Relaxed structures from a DFT study of these cases:
- an O vacancy with added N near the interface of amorphous Al2O3 on amorphous In3GaZn2O8
- an O vacancy near the interface of amorphous Al2O3 on amorphous In3GaZn2O8

They can include metastable forms and reference structures, such as a clean host or a free molecule. Learned potentials proposed many of the starting structures, and made any amorphous part.

A periodic cell (Al52Ga10In30NO157Zn20, charge +1), relaxed in r2SCAN:
270
Lattice="11 0 0 0 11 0 0 0 26.1985" pbc="T T T"
O 7.583 9.501 0.173
O 0.347 10.083 0.174
In 8.272 3.527 0.506
Zn 6.914 0.22 0.737
Zn 3.623 0.307 0.702
In 2.627 3.727 0.667
O 5.636 7.175 0.699
In 9.442 9.258 0.997
O 6.036 3.214 1.135
Ga 5.782 5.281 1.061
In 3.518 7.471 1.117
O 1.358 7.78 1.138
In 10.86 6.273 1.267
O 3.893 5.24 1.446
O 9.085 5.165 1.422
Zn 0.084 2.333 1.582
O 3.303 9.663 1.67
O 3.426 1.941 1.81
O 9.242 2.277 1.837
Zn 1.383 9.736 1.96
O 9.521 7.653 2.29
O 1.412 3.482 2.426
O 5.887 10.998 2.385
O 0.918 0.74 2.541
O 8.896 10.545 2.588
In 5.43 2.006 2.673
O 6.412 5.494 2.896
Zn 8.436 5.561 3.222
O 4.075 7.397 3.183
Ga 2.349 1.76 3.388
Zn 4.251 4.937 3.414
Ga 10.416 0.066 3.466
O 0.616 6.481 3.501
In 4.217 9.616 3.551
Zn 8.959 2.606 3.72
O 0.308 9.414 3.663
O 7.21 1.865 3.928
Ga 10.223 7.748 3.99
O 4.677 3.226 4.113
In 0.824 4.484 4.186
Zn 2.42 7.08 4.22
In 7.307 10.691 4.157
O 3.368 0.4 4.288
O 9.668 4.321 4.312
In 6.138 7.071 4.305
O 6.004 9.09 4.403
O 2.845 5.254 4.733
O 8.339 7.04 4.659
O 10.065 1.273 4.764
O 1.728 2.617 4.946
O 2.87 8.688 5.256
Zn 1.109 9.405 5.476
In 6.087 2.551 5.596
O 8.678 9.929 5.633
O 10.704 7.974 5.809
O 6.158 0.433 5.965
Zn 4.095 0.471 6.077
O 6.886 4.446 6.139
O 5.182 6.763 6.159
In 2.833 4.01 6.429
O 0.72 4.874 6.387
Zn 1.067 1.656 6.476
In 9.656 4.262 6.46
O 4.25 2.37 6.63
In 8.656 8.005 6.606
In 9.529 0.506 6.662
N 7.805 3.344 6.73
O 0.657 10.696 6.893
Zn 0.412 6.633 7.082
In 3.933 8.167 7.055
O 10.371 2.369 7.308
Zn 5.769 5.397 7.378
O 9.446 6.164 7.553
O 4.225 10.215 7.588
O 1.74 7.85 7.84
O 7.094 8.572 7.844
O 1.971 2.631 7.899
In 6.427 10.666 7.92
O 4.015 4.704 8.129
Ga 0.822 9.482 8.317
O 8.34 0.555 8.354
In 3.934 2.468 8.728
In 7.66 2.775 8.818
O 5.893 1.627 8.907
O 10.09 9.122 8.853
O 6.692 4.912 9.05
O 4.364 7.896 9.148
In 0.297 2.935 9.207
Zn 8.586 5.539 9.224
O 9.365 3.783 9.744
Zn 2.224 7.492 9.8
In 6.533 8.006 9.785
In 3.988 10.004 9.832
O 1.832 9.593 9.852
O 3.343 0.964 10.044
O 10.903 1.056 10.045
In 4.724 5.215 10.103
O 6.131 10.06 10.053
In 9.148 0.019 10.234
O 1.765 3.74 10.438
O 8.459 7.128 10.38
Ga 10.089 8.02 10.371
O 0.471 6.875 10.595
Zn 1.565 0.388 10.67
O 4.563 3.234 10.717
Zn 5.862 1.601 10.908
O 7.893 1.643 10.878
O 3.136 6.346 11.077
O 5.947 6.511 11.21
Ga 2.953 2.805 11.617
O 9.768 9.476 11.553
In 9.06 2.98 11.945
In 1.353 5.328 11.861
O 3.717 9.531 11.997
Zn 7.787 6.436 12.17
O 2.031 1.34 12.291
In 4.458 7.486 12.341
O 10.757 3.976 12.427
O 7.86 4.577 12.634
O 5.275 1.225 12.694
O 6.204 8.586 12.755
O 2.876 4.147 12.867
Zn 5.474 10.347 12.853
O 9.964 1.362 13.246
Ga 9.88 8.955 13.33
O 8.667 7.554 13.53
Ga 0.775 1.45 13.588
In 2.427 9.476 13.641
O 0.596 8.395 13.725
O 0.828 5.684 13.997
O 3.343 7.54 14.024
Ga 5.873 2.037 14.21
Al 10.896 4.232 14.152
O 5.639 3.881 14.286
Al 7.465 4.238 14.32
O 7.694 2.425 14.407
Zn 3.816 4.495 14.406
In 7.114 8.543 14.62
O 1.3 10.979 14.563
O 0.889 2.894 14.715
O 6.347 10.512 14.696
O 9.383 9.932 14.841
Al 0.724 7.106 14.944
O 9.396 4.504 15.054
In 9.117 1.083 15.205
O 7.237 5.725 15.379
O 3.049 9.42 15.715
O 5.237 1.601 15.947
O 4.022 5.8 15.92
O 10.188 7.279 15.864
Al 3.609 7.666 15.866
Al 8.937 6.006 15.956
O 5.592 7.717 15.963
O 1.889 6.908 16.221
Al 6.133 0.099 16.322
O 2.987 3.554 16.27
Al 9.752 8.979 16.335
Al 1.806 10.561 16.262
Al 5.734 5.894 16.422
Al 1.201 2.669 16.475
O 8.063 8.481 16.644
O 10.363 2.091 16.673
Al 2.347 5.22 16.7
O 7.824 0.425 16.8
O 2.036 1.18 16.877
O 0.278 9.754 16.935
Al 4.525 2.909 16.956
O 0.626 4.342 17.021
O 5.711 4.222 17.246
Al 9.76 3.625 17.375
O 5.482 9.878 17.413
O 8.873 5.212 17.542
Al 6.517 8.307 17.508
O 8.023 2.932 17.812
O 3.823 7.789 17.867
O 6.596 6.45 17.989
Al 7.25 4.503 18.122
O 2.577 10.304 18.22
Al 7.91 1.28 18.342
Al 4.065 9.441 18.35
O 4.188 2.08 18.457
O 2.525 5.335 18.454
Al 2.53 1.183 18.709
Al 0.823 9.663 18.67
O 1.418 2.62 18.821
Al 2.683 6.997 18.953
Al 1.084 4.411 19.091
O 6.457 0.667 19.157
O 10.183 3.541 19.176
O 1.312 8.048 19.174
O 6.816 8.6 19.26
O 10.13 9.135 19.26
O 9.315 0.94 19.366
Al 10.872 1.905 19.543
O 0.024 5.803 19.451
O 0.769 0.252 19.558
Al 7.204 6.87 19.706
O 7.492 4.795 19.88
Al 10.648 7.487 19.917
Al 5.065 1.617 19.967
Al 9.422 5.083 19.965
O 8.911 6.859 20.069
O 4.52 9.42 20.14
Al 9.466 10.404 20.249
Al 6.368 10.069 20.278
O 3.333 0.946 20.406
O 3.411 6.835 20.549
O 1.806 4.372 20.926
O 5.92 6.457 20.883
O 5.91 2.901 20.968
O 7.96 10.275 21.065
O 0.425 1.951 21.283
Al 6.136 4.702 21.32
Al 4.813 7.832 21.286
Al 0.949 0.234 21.445
O 5.564 0.439 21.381
O 2.08 9.867 21.545
Al 3.789 10.549 21.465
O 9.851 4.659 21.642
Al 2.932 5.55 21.648
O 0.145 7.472 21.632
O 10.407 10.438 21.72
O 6.145 8.854 21.984
Al 1.354 3.14 22.107
O 4.356 4.639 22.212
Al 6.514 1.747 22.297
Al 1.701 8.194 22.385
Al 0.112 5.789 22.522
O 3.617 8.284 22.591
Al 7.548 9.624 22.646
O 8.177 2.343 22.716
O 7.183 4.9 22.83
O 1.876 6.342 22.825
O 2.766 2.453 23.001
Al 8.826 4.15 23.006
O 3.985 10.937 23.276
O 1.006 0.46 23.407
O 0.649 4.08 23.388
Al 10.44 10.028 23.407
Al 4.14 3.451 23.509
O 8.97 8.931 23.46
O 7.031 0.125 23.569
O 5.597 2.453 23.684
Al 2.652 0.884 23.845
O 9.796 5.906 23.759
O 0.744 8.852 23.858
Al 6.547 5.773 24.247
O 4.991 6.436 24.163
Al 4.135 7.91 24.211
Al 8.533 1.526 24.273
Al 5.411 10.798 24.326
Al 9.23 7.41 24.383
O 9.823 0.335 24.557
O 9.324 3.411 24.663
O 7.551 7.128 24.842
O 5.367 9.103 24.836
Al 0.062 3.827 25.003
Al 0.54 0.602 25.311
O 4.014 3.432 25.297
O 2.818 8.037 25.347
O 2.349 0.591 25.509
Al 5.71 2.624 25.57
O 6.622 4.625 25.59
Al 1.049 8.443 25.607
O 7.486 1.804 25.69
O 5.205 0.787 25.79
O 0.461 2.299 25.84
O 10.276 7.743 25.775
Al 6.545 8.212 25.83
O 0.869 4.887 26.174

A periodic cell (Al52Ga10In30NO157Zn20, charge +2, net moment 1 μB), relaxed in r2SCAN:
270
Lattice="11 0 0 0 11 0 0 0 26.1985" pbc="T T T"
O 0.38 10.073 0.205
O 7.609 9.428 0.252
In 8.325 3.579 0.426
Zn 6.979 0.21 0.587
In 2.595 3.729 0.589
Zn 3.64 0.331 0.695
O 5.612 7.167 0.698
Ga 5.759 5.277 1.039
O 6.039 3.224 1.101
In 3.513 7.484 1.147
In 9.477 9.111 1.056
O 9.185 5.259 1.245
O 1.342 7.725 1.178
In 0.134 5.991 1.359
O 3.881 5.204 1.453
Zn 0.104 2.436 1.629
O 3.324 9.707 1.73
O 3.332 1.999 1.817
O 9.23 2.352 1.833
Zn 1.418 9.881 1.909
O 1.092 4.024 2.244
O 5.942 10.987 2.258
O 9.04 10.581 2.512
O 0.945 0.895 2.604
In 5.506 1.971 2.574
O 9.379 7.615 2.567
O 6.429 5.481 2.844
Zn 8.416 5.835 2.958
O 4.069 7.386 3.205
Zn 4.136 4.721 3.346
Ga 10.473 0.144 3.513
Ga 2.52 1.718 3.522
O 0.714 6.519 3.576
Zn 8.869 2.693 3.669
O 0.439 9.509 3.651
In 4.143 9.545 3.664
In 7.328 10.544 3.856
O 7.192 1.798 3.971
O 4.453 2.939 4.027
Ga 10.492 7.866 3.97
O 9.497 4.445 4.215
In 0.683 4.497 4.289
Zn 2.515 6.966 4.342
O 3.293 0.292 4.439
In 5.978 6.968 4.356
O 6.003 9.053 4.373
O 2.909 5.139 4.742
O 10.123 1.336 4.858
O 1.631 2.635 4.883
O 8.017 6.784 5.016
O 2.892 8.614 5.316
O 8.752 9.915 5.337
Zn 1.162 9.431 5.504
In 5.816 2.408 5.59
O 10.673 8.042 5.811
O 6.648 4.237 5.967
In 8.593 4.961 6.036
O 6.563 0.537 6.137
O 5.092 6.74 6.242
In 8.681 0.762 6.305
Zn 3.335 0.391 6.395
Zn 0.692 1.681 6.351
O 0.727 4.931 6.381
In 2.654 3.99 6.491
In 8.598 8.198 6.596
O 4.023 2.221 6.653
O 1.205 10.767 6.897
N 8.911 2.861 7.027
Zn 0.325 6.627 7.077
In 3.902 8.142 7.154
O 10.208 2.721 7.347
Zn 5.672 5.244 7.29
O 9.312 6.284 7.533
O 4.208 10.203 7.643
O 1.749 2.576 7.862
O 1.712 7.843 7.868
O 7.083 8.711 7.905
O 3.963 4.625 8.145
In 6.314 10.747 8.064
Ga 0.885 9.548 8.298
O 8.352 0.538 8.356
In 3.828 2.49 8.756
O 10.146 9.18 8.818
O 5.887 1.756 8.866
In 7.705 2.811 8.94
O 6.747 4.829 8.921
O 4.387 7.901 9.213
In 0.284 3.124 9.302
Zn 8.594 5.587 9.25
Zn 2.166 7.483 9.821
In 6.542 8.087 9.847
O 9.367 3.879 9.862
O 1.793 9.608 9.908
In 3.929 9.971 9.918
O 3.342 0.954 10.017
O 10.908 1.184 10.004
In 4.716 5.218 10.085
In 9.224 0.044 10.177
O 6.063 10.141 10.152
Ga 10.113 8.07 10.347
O 1.857 3.813 10.433
O 8.465 7.194 10.367
Zn 1.543 0.471 10.636
O 0.432 6.851 10.587
O 4.571 3.242 10.733
Zn 5.856 1.597 10.897
O 7.912 1.656 10.867
O 3.133 6.364 11.077
O 5.974 6.477 11.158
O 9.812 9.518 11.532
Ga 2.982 2.858 11.675
In 1.363 5.364 11.907
In 9.063 2.958 12.027
O 3.747 9.511 12.032
Zn 7.825 6.453 12.163
O 2.041 1.385 12.271
In 4.489 7.449 12.348
O 10.807 3.934 12.437
O 7.89 4.603 12.642
O 5.29 1.217 12.684
O 6.246 8.548 12.707
Zn 5.512 10.329 12.836
O 2.9 4.199 12.902
O 9.995 1.341 13.251
Ga 9.909 8.986 13.318
O 8.702 7.58 13.505
Ga 0.807 1.451 13.597
O 0.612 8.387 13.718
In 2.446 9.45 13.65
O 0.812 5.692 14
O 3.372 7.513 14.024
Ga 5.895 2.043 14.189
Al 10.918 4.219 14.169
O 7.728 2.426 14.349
O 5.666 3.886 14.278
Al 7.484 4.251 14.323
Zn 3.849 4.507 14.443
O 1.333 10.971 14.547
In 7.137 8.521 14.608
O 0.915 2.887 14.731
O 6.358 10.482 14.673
O 9.407 9.938 14.838
Al 0.725 7.111 14.955
O 9.411 4.49 15.066
In 9.136 1.081 15.209
O 7.262 5.736 15.38
O 3.067 9.407 15.709
O 5.262 1.6 15.921
O 4.045 5.803 15.942
O 10.192 7.278 15.871
Al 3.63 7.659 15.872
Al 8.958 5.996 15.975
O 5.611 7.718 15.954
O 1.904 6.903 16.213
Al 6.141 0.086 16.296
O 3.01 3.556 16.27
Al 9.763 8.984 16.336
Al 1.829 10.553 16.254
Al 5.758 5.899 16.43
Al 1.224 2.663 16.497
O 8.073 8.495 16.638
O 10.381 2.079 16.678
Al 2.361 5.22 16.703
O 7.825 0.427 16.783
O 2.069 1.17 16.858
Al 4.548 2.902 16.945
O 0.297 9.749 16.922
O 0.64 4.344 17.014
O 5.735 4.216 17.234
Al 9.773 3.612 17.375
O 5.492 9.881 17.405
Al 6.531 8.316 17.505
O 8.888 5.201 17.556
O 8.037 2.92 17.808
O 3.842 7.788 17.866
O 6.611 6.455 17.985
Al 7.262 4.488 18.125
O 2.594 10.297 18.212
Al 7.918 1.266 18.335
O 4.209 2.067 18.439
Al 4.083 9.439 18.355
O 2.54 5.335 18.451
Al 2.551 1.171 18.692
Al 0.835 9.655 18.659
O 1.427 2.607 18.782
Al 2.7 6.996 18.952
Al 1.099 4.406 19.081
O 6.471 0.657 19.163
O 10.2 3.531 19.171
O 1.325 8.044 19.166
O 10.141 9.131 19.247
O 6.822 8.605 19.258
O 9.324 0.924 19.358
O 0.041 5.798 19.447
O 0.781 0.238 19.548
Al 10.882 1.888 19.522
Al 7.213 6.875 19.7
O 7.495 4.793 19.875
Al 9.43 5.087 19.94
Al 10.661 7.485 19.907
Al 5.075 1.612 19.953
O 8.922 6.861 20.043
O 4.531 9.421 20.149
Al 9.475 10.39 20.249
Al 6.38 10.067 20.286
O 3.348 0.945 20.392
O 3.425 6.839 20.549
O 5.912 2.906 20.946
O 1.848 4.347 20.884
O 5.934 6.466 20.886
O 7.971 10.26 21.073
O 0.44 1.932 21.261
Al 6.143 4.707 21.303
Al 4.818 7.831 21.301
Al 0.949 0.216 21.434
O 5.575 0.442 21.389
Al 3.793 10.553 21.46
O 9.836 4.68 21.621
Al 2.94 5.542 21.631
O 0.149 7.478 21.625
O 2.09 9.864 21.554
O 10.413 10.423 21.726
O 6.147 8.857 22.006
Al 1.385 3.121 22.058
O 4.368 4.641 22.205
Al 6.521 1.763 22.263
Al 1.705 8.18 22.389
Al 0.107 5.789 22.504
O 3.615 8.27 22.611
O 8.188 2.326 22.686
Al 7.57 9.604 22.655
O 7.186 4.889 22.819
O 1.875 6.323 22.803
O 2.775 2.438 22.989
Al 8.829 4.134 22.973
O 0.636 4.051 23.305
O 3.982 10.931 23.276
O 1.002 0.443 23.425
Al 10.461 10.013 23.419
Al 4.149 3.441 23.485
O 8.986 8.918 23.481
O 7.062 0.107 23.592
O 5.613 2.447 23.659
Al 2.646 0.876 23.845
O 9.824 5.905 23.768
O 0.749 8.82 23.88
Al 8.531 1.489 24.235
Al 6.556 5.775 24.227
O 5 6.444 24.181
Al 4.132 7.912 24.233
Al 5.415 10.796 24.302
Al 9.249 7.396 24.416
O 9.83 0.323 24.575
O 9.341 3.404 24.623
O 7.557 7.118 24.847
Al 0.084 3.827 24.925
O 5.374 9.112 24.854
Al 0.534 0.614 25.334
O 4.039 3.433 25.273
O 2.825 8.051 25.391
O 2.352 0.63 25.524
Al 5.731 2.641 25.532
O 6.633 4.621 25.572
Al 1.036 8.401 25.635
O 7.507 1.822 25.664
O 5.215 0.798 25.772
O 10.272 7.735 25.828
Al 6.543 8.193 25.833
O 0.45 2.328 25.865
O 1.017 4.937 25.929

A periodic cell (Al52Ga10In30NO157Zn20, charge +2, net moment 1 μB), relaxed in r2SCAN:
270
Lattice="11 0 0 0 11 0 0 0 26.1985" pbc="T T T"
O 0.417 10.135 0.204
In 8.384 3.546 0.341
O 7.609 9.423 0.26
In 2.622 3.753 0.566
Zn 6.926 0.167 0.716
Zn 3.601 0.36 0.707
O 5.668 7.128 0.675
O 6.046 3.212 1.111
Ga 5.807 5.248 1.057
O 9.274 5.251 1.12
In 3.58 7.495 1.139
In 9.463 9.141 1.12
O 1.409 7.783 1.183
In 0.187 6.051 1.293
O 3.923 5.215 1.466
Zn 0.075 2.464 1.575
O 3.352 9.723 1.727
O 9.206 2.359 1.824
O 3.356 2.019 1.859
Zn 1.431 9.841 1.92
O 1.134 4.01 2.167
O 5.924 10.988 2.41
O 0.927 0.904 2.583
In 5.466 2.015 2.616
O 9.333 7.605 2.609
O 8.988 10.584 2.571
O 6.542 5.518 2.853
Zn 8.522 5.738 2.858
O 4.177 7.388 3.198
Zn 4.176 4.88 3.392
Ga 10.456 0.169 3.508
Ga 2.461 1.665 3.489
O 0.749 6.561 3.502
O 0.407 9.519 3.634
In 4.301 9.592 3.604
Zn 8.848 2.708 3.671
O 7.145 1.857 3.98
Ga 10.47 7.845 3.996
O 4.561 3.139 4.085
O 9.578 4.468 4.09
In 7.407 10.645 4.083
In 0.764 4.519 4.159
Zn 2.55 7.063 4.269
O 3.428 0.357 4.402
In 6.24 7.014 4.388
O 6.107 9.077 4.468
O 10.023 1.401 4.774
O 1.649 2.649 4.848
O 2.834 5.216 4.761
O 8.205 6.763 5.231
O 2.98 8.682 5.268
Zn 1.204 9.42 5.454
O 8.911 9.947 5.511
In 5.735 2.227 5.587
O 10.809 7.998 5.807
In 9.292 5.049 6.105
O 5.137 6.672 6.146
O 6.819 0.571 6.202
O 6.69 4.015 6.179
Zn 0.64 1.82 6.343
O 0.511 4.931 6.277
Zn 3.243 0.327 6.389
In 2.69 3.978 6.425
In 8.983 0.758 6.569
O 3.981 2.139 6.644
N 7.842 3.645 6.819
In 8.78 8.236 6.792
O 1.256 10.771 6.853
Zn 0.497 6.652 7.15
In 4.009 8.138 7.091
O 10.093 2.329 7.373
Zn 5.7 5.349 7.356
O 4.266 10.192 7.604
O 9.545 6.386 7.745
O 1.774 2.677 7.812
O 1.848 7.848 7.836
O 7.083 8.678 7.923
O 3.964 4.628 8.084
In 6.342 10.72 8.082
Ga 0.93 9.532 8.24
O 8.301 0.507 8.543
In 3.797 2.495 8.739
O 10.186 9.079 8.659
O 5.846 1.746 8.867
In 7.715 2.722 8.871
O 6.678 4.916 8.966
In 0.178 2.978 9.169
O 4.41 7.872 9.173
Zn 8.556 5.572 9.258
O 9.295 3.826 9.788
Zn 2.196 7.488 9.811
In 6.528 8.069 9.864
O 1.785 9.585 9.872
In 3.925 9.965 9.887
O 3.278 0.931 9.958
O 10.863 1.146 10.134
In 4.714 5.222 10.08
Ga 10.1 8.053 10.248
O 6.038 10.119 10.177
In 9.132 0.115 10.404
O 1.716 3.747 10.396
O 8.451 7.19 10.379
O 0.444 6.874 10.552
Zn 1.52 0.419 10.656
O 4.484 3.246 10.709
Zn 5.787 1.656 10.902
O 7.817 1.704 10.948
O 3.122 6.338 11.058
O 5.947 6.479 11.2
O 9.806 9.47 11.496
Ga 2.876 2.857 11.632
In 1.31 5.348 11.844
In 9.024 3.003 12.014
O 3.707 9.495 12.007
Zn 7.794 6.462 12.172
O 2.034 1.348 12.283
O 10.755 3.96 12.426
In 4.458 7.445 12.353
O 7.829 4.611 12.635
O 5.245 1.213 12.683
O 6.214 8.559 12.719
Zn 5.492 10.333 12.804
O 2.836 4.19 12.871
O 9.951 1.326 13.218
Ga 9.894 8.953 13.298
O 8.672 7.574 13.512
Ga 0.766 1.432 13.579
In 2.427 9.456 13.644
O 0.597 8.38 13.71
O 0.808 5.685 13.984
O 3.346 7.515 14.026
Ga 5.862 2.03 14.187
Al 10.897 4.225 14.152
O 5.624 3.874 14.278
Al 7.445 4.246 14.317
O 7.693 2.425 14.359
Zn 3.806 4.498 14.405
O 1.293 10.962 14.549
In 7.111 8.532 14.609
O 0.87 2.873 14.714
O 6.343 10.496 14.666
O 9.39 9.929 14.815
Al 0.714 7.099 14.942
O 9.383 4.496 15.022
In 9.104 1.076 15.196
O 7.234 5.723 15.381
O 3.04 9.402 15.708
O 5.236 1.591 15.925
O 4.023 5.788 15.928
O 10.175 7.265 15.856
Al 3.609 7.652 15.869
Al 8.94 5.977 15.954
O 5.593 7.709 15.957
O 1.883 6.891 16.212
Al 6.122 0.082 16.294
O 2.978 3.539 16.259
Al 9.746 8.971 16.313
Al 1.796 10.542 16.251
Al 5.735 5.886 16.428
Al 1.191 2.649 16.478
O 8.057 8.496 16.632
O 10.35 2.073 16.676
Al 2.343 5.206 16.693
O 7.806 0.421 16.786
O 2.028 1.157 16.865
Al 4.522 2.895 16.94
O 0.27 9.734 16.93
O 0.617 4.322 17.032
O 5.713 4.205 17.243
Al 9.757 3.594 17.41
O 5.48 9.874 17.406
O 8.873 5.18 17.535
Al 6.52 8.306 17.502
O 8.02 2.902 17.835
O 3.829 7.782 17.858
O 6.603 6.441 17.986
Al 7.252 4.478 18.123
O 2.576 10.28 18.216
Al 7.906 1.244 18.346
O 4.185 2.045 18.432
O 2.528 5.323 18.44
Al 4.071 9.431 18.356
Al 2.526 1.15 18.693
Al 0.819 9.633 18.665
O 1.408 2.588 18.803
Al 2.695 6.982 18.943
Al 1.1 4.387 19.088
O 6.463 0.629 19.184
O 10.175 3.514 19.212
O 1.315 8.019 19.166
O 6.825 8.59 19.256
O 10.14 9.11 19.279
O 9.313 0.905 19.374
Al 10.872 1.871 19.542
O 0.035 5.764 19.499
O 0.771 0.219 19.561
Al 7.216 6.861 19.695
Al 5.051 1.577 19.937
O 7.496 4.77 19.881
Al 10.663 7.464 19.931
Al 9.423 5.068 20.003
O 8.919 6.842 20.065
O 4.531 9.401 20.15
Al 6.382 10.035 20.303
Al 9.475 10.374 20.271
O 3.346 0.909 20.395
O 3.443 6.818 20.527
O 5.895 2.88 20.924
O 1.88 4.318 20.865
O 5.94 6.443 20.879
O 7.973 10.236 21.098
O 0.439 1.92 21.279
Al 6.129 4.689 21.289
Al 4.824 7.808 21.285
Al 0.95 0.203 21.445
O 5.561 0.406 21.41
Al 3.789 10.517 21.484
Al 2.964 5.519 21.608
O 0.164 7.458 21.643
O 2.085 9.847 21.568
O 9.782 4.697 21.715
O 10.415 10.415 21.747
Al 1.423 3.1 22.049
O 6.164 8.814 21.988
Al 6.464 1.747 22.228
O 4.385 4.613 22.194
Al 1.723 8.163 22.399
Al 0.163 5.779 22.544
O 3.643 8.275 22.599
O 8.156 2.176 22.686
Al 7.593 9.517 22.66
O 7.179 4.804 22.805
O 1.938 6.324 22.782
Al 8.745 3.912 22.907
O 2.812 2.411 22.965
O 0.709 4.059 23.275
O 3.976 10.902 23.319
O 1.008 0.432 23.446
Al 10.493 9.993 23.437
Al 4.166 3.424 23.487
O 9.027 8.874 23.49
O 7.069 10.99 23.648
O 5.617 2.398 23.664
Al 2.65 0.882 23.863
O 0.779 8.808 23.896
O 10.155 5.976 23.978
O 5.057 6.423 24.142
Al 8.386 1.233 24.219
Al 6.605 5.732 24.221
Al 4.162 7.875 24.216
Al 5.407 10.749 24.348
Al 9.343 7.392 24.48
O 9.821 0.282 24.577
O 9.312 3.532 24.566
O 7.628 7.072 24.832
Al 0.033 4.036 24.869
O 5.405 9.059 24.851
Al 0.504 0.703 25.331
O 4.069 3.423 25.271
O 2.868 8.056 25.384
O 2.333 0.779 25.551
Al 5.749 2.619 25.552
O 6.652 4.584 25.568
O 7.503 1.771 25.663
Al 1.079 8.458 25.653
O 5.219 0.762 25.814
O 0.354 2.434 25.811
Al 6.596 8.154 25.813
O 1.114 5.007 25.9
O 10.3 7.808 25.92
